Relaxed structures: I41md NbAs(001) on P43212 SiO2(001)

5 cells of NbAs(001) on 1 of SiO2(001), with [120] along [100]; the film is strained by −2.6% and −2.6% in the plane and +3.0% along its normal. The learned potential PET-MAD placed the film on the substrate, for up to three pairs of terminations. DFT then relaxed up to 6 Å on each side of the interface, with the rest of the substrate held and the rest of the film rigid, and the same atoms of each slab alone.

The interface (20 As, 20 Nb, 54 O and 27 Si atoms), relaxed in r2SCAN+rVV10:
121
Lattice="7.5179 0 0 0 7.5179 0 0 0 44.8" pbc="T T F"
O 5.362 2.46 7.132
O 1.408 6.568 7.438
O 4.327 6.55 7.453
Si 3.007 6.715 8.206
Si 6.203 2.048 8.308
Si 0.092 6.738 8.259
O 6.999 0.648 8.536
O 2.707 0.671 8.9
O 6.93 5.551 9.014
O 2.679 5.613 9.411
O 6.626 2.971 9.552
O 2.98 3.033 9.997
Si 6.444 4.473 10.155
Si 2.875 1.45 10.28
Si 3.311 4.554 10.429
O 4.925 4.738 10.586
O 4.233 0.964 11.032
O 1.582 1.105 11.189
O 7.46 4.637 11.38
O 2.582 4.826 11.857
O 6.636 0.861 11.973
Si 0.655 0.649 12.416
Si 5.082 0.899 12.401
Si 1.095 5.084 12.436
O 0.88 6.628 12.838
O 4.701 7.082 13.215
O 4.783 2.212 13.289
O 1.024 1.547 13.684
O 0.942 4.195 13.759
O 4.639 4.649 14.136
Si 1.319 2.858 14.571
Si 4.401 3.117 14.561
Si 4.659 6.199 14.552
O 2.869 2.878 14.986
O 5.971 6.494 15.438
O 3.323 6.575 15.363
O 5.306 2.735 15.833
O 0.436 2.817 15.908
O 0.89 6.638 16.285
Si 6.617 2.44 16.72
Si 2.44 6.617 16.7
Si 6.876 6.876 16.71
O 6.638 0.89 17.135
O 2.817 0.436 17.512
O 2.735 5.306 17.587
O 6.494 5.971 17.982
O 6.575 3.323 18.057
O 2.878 2.869 18.434
Si 2.858 1.319 18.849
Si 3.117 4.401 18.859
Si 6.199 4.659 18.869
O 4.649 4.639 19.284
O 4.195 0.942 19.661
O 1.547 1.024 19.736
O 2.212 4.783 20.131
O 7.082 4.701 20.206
O 6.628 0.88 20.582
Si 0.645 0.662 21.016
Si 5.077 1.018 20.989
Si 0.9 5.098 21.014
O 0.878 6.646 21.436
O 4.744 2.499 21.569
O 4.668 7.33 21.978
O 1.052 1.593 22.272
O 0.965 4.23 22.368
O 4.751 4.819 22.863
Si 4.501 3.233 22.98
Si 1.425 2.898 23.139
Si 4.63 6.386 23.289
O 2.996 2.937 23.499
O 5.557 2.487 23.959
O 3.22 6.658 24.018
O 5.885 6.768 24.219
O 0.621 2.861 24.554
O 0.827 6.806 24.901
Si 6.662 2.553 25.115
Si 2.375 6.644 25.417
Si 6.814 6.854 25.562
O 6.698 1.094 25.936
O 2.742 5.162 26.145
O 6.14 3.595 26.233
Nb 2.281 3.829 27.618
Nb 0.763 0.672 27.704
Nb 6.682 5.21 27.652
Nb 3.625 6.682 27.68
Nb 5.349 2.248 27.758
As 3.019 1.502 28.606
As 0.109 2.954 28.72
As 5.956 7.445 28.695
As 4.48 4.46 28.757
As 1.374 5.971 28.754
Nb 6.768 1.445 30.668
Nb 3.749 2.936 30.677
Nb 0.754 4.451 30.714
Nb 5.272 5.963 30.696
Nb 2.263 7.476 30.669
As 4.513 0.695 31.723
As 1.508 2.184 31.728
As 6.012 3.691 31.726
As 3.008 5.215 31.728
As 0.007 6.727 31.731
Nb 3.01 1.446 33.714
Nb 0.003 2.95 33.714
Nb 4.514 4.454 33.714
Nb 1.506 5.957 33.714
Nb 6.017 7.461 33.714
As 0.754 0.696 34.737
As 5.265 2.2 34.737
As 2.258 3.704 34.737
As 6.768 5.207 34.737
As 3.761 6.711 34.737
Nb 4.511 0.697 36.737
Nb 1.504 2.201 36.737
Nb 6.015 3.704 36.737
Nb 3.008 5.208 36.737
Nb 0.001 6.712 36.737
As 6.764 1.45 37.733
As 3.757 2.954 37.733
As 0.75 4.457 37.733
As 5.261 5.961 37.733
As 2.253 7.464 37.733

The strained slab of I41md NbAs(001) alone (20 As and 20 Nb atoms), relaxed in r2SCAN+rVV10:
40
Lattice="7.5179 0 0 0 7.5179 0 0 0 23.04" pbc="T T F"
Nb 0.722 0.677 6.497
Nb 5.233 2.181 6.497
Nb 2.226 3.684 6.497
Nb 6.736 5.188 6.497
Nb 3.729 6.692 6.497
As 2.978 1.429 7.422
As 7.488 2.933 7.422
As 4.481 4.436 7.422
As 1.474 5.94 7.422
As 5.985 7.443 7.422
Nb 6.736 1.429 9.408
Nb 3.729 2.933 9.408
Nb 0.722 4.436 9.408
Nb 5.233 5.94 9.408
Nb 2.226 7.444 9.408
As 4.481 0.677 10.446
As 1.474 2.181 10.446
As 5.985 3.684 10.446
As 2.978 5.188 10.446
As 7.488 6.692 10.446
Nb 2.977 1.429 12.423
Nb 7.488 2.933 12.423
Nb 4.481 4.436 12.423
Nb 1.474 5.94 12.423
Nb 5.985 7.443 12.423
As 0.722 0.679 13.446
As 5.232 2.182 13.446
As 2.225 3.686 13.446
As 6.736 5.19 13.446
As 3.729 6.693 13.446
Nb 4.479 0.68 15.446
Nb 1.472 2.183 15.446
Nb 5.982 3.687 15.446
Nb 2.975 5.191 15.446
Nb 7.486 6.694 15.446
As 6.732 1.433 16.442
As 3.724 2.936 16.442
As 0.717 4.44 16.442
As 5.228 5.943 16.442
As 2.221 7.447 16.442

The interface (20 As, 20 Nb, 54 O and 27 Si atoms), relaxed in r2SCAN+rVV10:
121
Lattice="7.5179 0 0 0 7.5179 0 0 0 44.8" pbc="T T F"
O 5.375 6.281 7.292
O 0.592 6.908 7.668
Si 6.454 6.85 8.207
Si 1.914 6.713 8.476
O 6.214 0.905 8.739
O 0.964 2.485 8.696
O 2.803 0.404 8.937
O 2.409 5.284 8.899
Si 7.017 2.239 9.032
O 6.764 6.007 9.62
O 6.081 3.348 9.695
O 3.204 2.929 9.912
Si 2.874 1.401 10.243
Si 3.009 4.482 10.21
Si 6.018 4.818 10.41
O 4.439 5.111 10.62
O 4.156 0.876 11.07
O 1.549 1.097 11.133
O 1.935 4.715 11.382
O 6.809 4.719 11.822
O 6.627 0.901 11.946
Si 0.643 0.648 12.399
Si 5.066 0.898 12.384
Si 0.752 5.071 12.421
O 0.88 6.628 12.824
O 4.701 7.082 13.201
O 4.783 2.212 13.276
O 1.024 1.547 13.671
O 0.942 4.195 13.746
O 4.639 4.649 14.123
Si 4.401 3.117 14.548
Si 4.659 6.199 14.538
Si 1.319 2.858 14.557
O 2.869 2.878 14.973
O 3.323 6.575 15.35
O 5.971 6.494 15.425
O 5.306 2.735 15.82
O 0.436 2.817 15.895
O 0.89 6.638 16.271
Si 6.617 2.44 16.706
Si 2.44 6.617 16.687
Si 6.876 6.876 16.697
O 6.638 0.89 17.122
O 2.817 0.436 17.499
O 2.735 5.306 17.573
O 6.575 3.323 18.043
O 6.494 5.971 17.969
O 2.878 2.869 18.42
Si 2.858 1.319 18.836
Si 3.117 4.401 18.845
Si 6.199 4.659 18.855
O 4.649 4.639 19.27
O 4.195 0.942 19.647
O 1.547 1.024 19.722
O 2.212 4.783 20.117
O 7.082 4.701 20.192
O 6.628 0.88 20.569
Si 0.646 0.667 20.995
Si 5.073 0.983 20.984
Si 0.901 5.1 21.003
O 0.898 6.654 21.41
O 4.773 2.402 21.7
O 4.606 7.267 21.923
O 1.04 1.636 22.212
O 0.948 4.264 22.378
O 4.711 4.772 22.794
Si 1.361 2.905 23.143
Si 4.46 3.204 23.061
Si 4.864 6.323 23.205
O 2.931 2.952 23.529
O 6.396 6.595 23.673
O 5.435 2.62 24.205
O 3.84 6.658 24.4
O 1.335 7.356 24.439
O 0.528 2.804 24.521
Si 7.361 6.91 24.92
Si 6.633 2.518 25.303
Si 2.653 7.17 25.427
O 6.708 0.78 25.633
O 7.412 5.615 25.912
O 3.388 1.06 26.046
Nb 6.174 4.301 27.391
Nb 2.958 2.557 27.458
Nb 1.455 5.838 27.464
Nb 0.026 1.268 27.64
Nb 4.361 7.291 27.568
As 3.796 4.924 28.359
As 5.273 2.066 28.514
As 0.811 3.512 28.52
As 6.699 6.561 28.552
As 2.172 0.459 28.673
Nb 6.011 0.524 30.51
Nb 4.482 3.519 30.466
Nb 0.013 5.026 30.501
Nb 3.032 6.484 30.52
Nb 1.492 2.036 30.551
As 6.747 2.79 31.543
As 5.272 5.758 31.545
As 3.758 1.253 31.553
As 2.254 4.275 31.56
As 0.751 7.271 31.559
Nb 2.252 0.51 33.539
Nb 5.259 2.013 33.539
Nb 0.749 3.517 33.539
Nb 3.756 5.021 33.539
Nb 6.763 6.524 33.539
As 7.514 1.26 34.562
As 3.003 2.764 34.562
As 6.011 4.267 34.562
As 1.5 5.771 34.562
As 4.507 7.274 34.562
Nb 3.753 1.259 36.562
Nb 6.761 2.763 36.562
Nb 2.25 4.266 36.562
Nb 5.257 5.77 36.562
Nb 0.746 7.273 36.562
As 6.006 0.506 37.558
As 1.496 2.01 37.558
As 4.503 3.513 37.558
As 7.51 5.017 37.558
As 2.999 6.521 37.558
